Relaxed surfaces of NSrF2NaCa (P3m1)

Miller indices refer to the conventional cell with roughly a = 3.6 Å, c = 8.5 Å. A slab's termination, or an adsorbate's site, needn't be the most stable one. Unless it was free, the lattice is the bulk crystal's, which may come from another functional.

A (01-12) slab (5 Ca, 10 F, 5 N, 5 Na and 5 Sr atoms), relaxed in r2SCAN with the first 6 atoms held:
30
Lattice="3.5785 0 0 0 10.4744 0 0 0 25.6123" pbc="T T F"
F 0 7.444 12.696
Ca 1.789 2.065 12.8
Na 1.789 9.058 12.793
F 0 0.162 12.916
N 0 3.665 12.908
Sr 1.789 5.422 12.899
Sr 1.789 1.68 7.797
F 0 3.863 7.823
Na 1.789 5.454 7.977
Ca 1.789 8.921 7.955
N 0 10.392 7.989
F 0 7.076 8.063
Ca 0 0.259 10.314
F 1.789 5.639 10.262
N 1.789 1.829 10.354
Sr 0 3.58 10.377
Na 0 7.239 10.361
F 1.789 8.808 10.416
Na 0 0.342 15.319
F 1.789 1.935 15.334
Ca 0 3.901 15.289
F 1.789 9.249 15.291
N 1.789 5.505 15.415
Sr 0 7.283 15.412
Na 1.789 2.094 17.598
F 0 0.469 17.663
F 0 3.661 17.711
Ca 1.789 5.692 17.763
N 0 7.344 17.868
Sr 1.789 8.984 18.118

A (11-20) slab (6 Ca, 12 F, 6 N, 6 Na and 6 Sr atoms), relaxed in r2SCAN:
36
Lattice="6.1981 0 0 0 8.4437 0 0 0 24.3462" pbc="T T F"
Sr 1.796 1.152 7.483
N 6.08 8.241 7.826
F 4.525 3.485 8.001
Na 0.223 4.581 7.992
Ca 4.162 7.013 7.982
F 2.181 5.629 8.2
F 1.162 2.95 9.222
N 3.012 0.05 9.308
Sr 5.093 1.467 9.303
Na 3.175 4.29 9.559
Ca 1.013 7.193 9.553
F 5.166 5.713 9.708
Sr 2.009 1.49 11.215
N 6.141 0.093 11.329
F 1.948 5.664 11.339
Ca 4.121 7.327 11.311
F 4.093 3.193 11.369
Na 6.096 4.46 11.385
N 3.042 0.093 13.017
F 0.994 3.193 12.977
Na 2.997 4.46 12.961
F 5.047 5.664 13.007
Ca 1.021 7.327 13.035
Sr 5.108 1.49 13.131
F 2.067 5.713 14.638
Na 0.076 4.29 14.787
Ca 4.112 7.193 14.793
N 6.111 0.05 15.038
Sr 1.994 1.467 15.044
F 4.261 2.95 15.124
F 5.28 5.629 16.146
F 1.426 3.485 16.346
Na 3.322 4.581 16.354
Ca 1.063 7.013 16.364
N 2.981 8.241 16.52
Sr 4.895 1.152 16.864

A (0001) slab (4 Ca, 8 F, 4 N, 4 Na and 4 Sr atoms), relaxed in r2SCAN with the first 12 atoms held:
24
Lattice="3.5785 0 0 0 6.1981 0 0 0 32.2874" pbc="T T F"
Sr 0 2.066 13.15
Sr 1.789 5.165 13.15
F 1.789 1.033 14.9
F 0 4.132 14.9
Na 0 0 16.144
Na 1.789 3.099 16.144
F 0 2.066 17.343
F 1.789 5.165 17.343
Ca 1.789 1.033 18.946
Ca 0 4.132 18.946
N 0 0 20.172
N 1.789 3.099 20.172
Na 0 0.13 7.963
F 1.789 5.441 8.8
F 0 1.973 9.074
Ca 1.789 1.076 10.49
Ca 0 4.083 10.463
N 1.789 3.115 11.739
N 0 6.185 11.733
Sr 0 2.042 21.594
Sr 1.789 5.199 21.646
F 1.789 1.165 23.192
F 0 3.903 23.43
Na 1.789 2.998 24.328

A (01-13) slab (10 Ca, 20 F, 10 N, 10 Na and 10 Sr atoms), relaxed in r2SCAN with the first 24 atoms held:
60
Lattice="7.1569 0 0 -1.7892 12.5592 0 0 0 25.8176" pbc="T T F"
N -1.789 12.557 10.969
N 1.789 12.557 10.969
Ca 0 10.968 11.182
Ca 3.578 10.968 11.182
F 1.789 9.126 11.673
F 5.368 9.126 11.673
Na 0 7.554 11.867
Na 3.578 7.554 11.867
F 1.789 5.953 12.094
F 5.368 5.953 12.094
Sr 0 4.012 12.694
Sr 3.578 4.012 12.694
N 1.789 2.292 13.052
N 5.368 2.292 13.052
Ca 0 0.703 13.265
Ca 3.578 0.703 13.265
F 0 11.42 13.757
F 3.578 11.42 13.757
Na 1.789 9.848 13.951
Na 5.368 9.848 13.951
F 0 8.247 14.177
F 3.578 8.247 14.177
Sr 1.789 6.306 14.778
Sr 5.368 6.306 14.778
Na 0.001 2.579 7.84
F 1.634 1.174 8.032
F 5.524 1.175 8.032
Sr 5.368 11.808 8.436
Sr 1.79 11.894 8.438
N 0.01 10.143 8.995
N 3.569 10.148 8.994
Ca 1.792 8.724 9.225
Ca 5.366 8.713 9.242
F -0.01 6.903 9.668
F 3.586 6.939 9.661
F 0 3.746 9.765
Na 1.83 5.371 9.916
Na 5.327 5.366 9.916
F 3.577 3.845 10.126
Sr 1.812 1.694 10.572
Sr 5.345 1.694 10.572
N 0 4.574 15.131
N 3.578 4.579 15.136
Ca 1.761 2.997 15.37
Ca 5.396 2.997 15.371
F 0.001 0.933 15.688
Na -0.042 11.967 15.92
Na 3.621 11.973 15.919
F 3.578 1.025 16.039
F 5.364 10.414 16.257
F 1.794 10.451 16.255
Sr 3.579 8.581 17.029
N 1.782 6.941 17.139
N 5.375 6.941 17.14
Sr -0.001 8.571 17.058
Ca 0.001 5.246 17.42
Ca 3.579 5.31 17.406
F 1.934 3.538 17.77
F 5.222 3.537 17.77
Na 3.577 2.159 17.961
